Relaxed point defects in MgLiAs (F-43m)

Each is one defect in a periodic cell, named by the atoms that it adds and removes. Nearby atoms may have rearranged, and its site needn't be the most stable one. Unless it was free, the lattice is the bulk crystal's, which may come from another functional.

One interstitial H atom (As4HLi4Mg4, net moment 0.9 μB), relaxed in r2SCAN with the lattice free:
13
Lattice="-0.0097 0 -6.185 6.185 0 0.0097 6.1753 -6.1953 -6.1753" pbc="T T T"
As 7.758 -4.618 -10.761
Li 6.249 -6.144 -9.181
Mg 9.278 -6.142 -9.184
Li 3.132 -3.086 -9.233
Mg 6.181 -3.101 -9.249
H 7.762 -5.642 -7.668
As 4.67 -4.618 -7.673
As 7.762 -1.654 -7.668
Mg 6.247 -6.142 -6.153
Li 9.276 -6.144 -6.155
Mg 3.159 -3.101 -6.097
Li 6.207 -3.086 -6.113
As 4.675 -1.496 -4.58
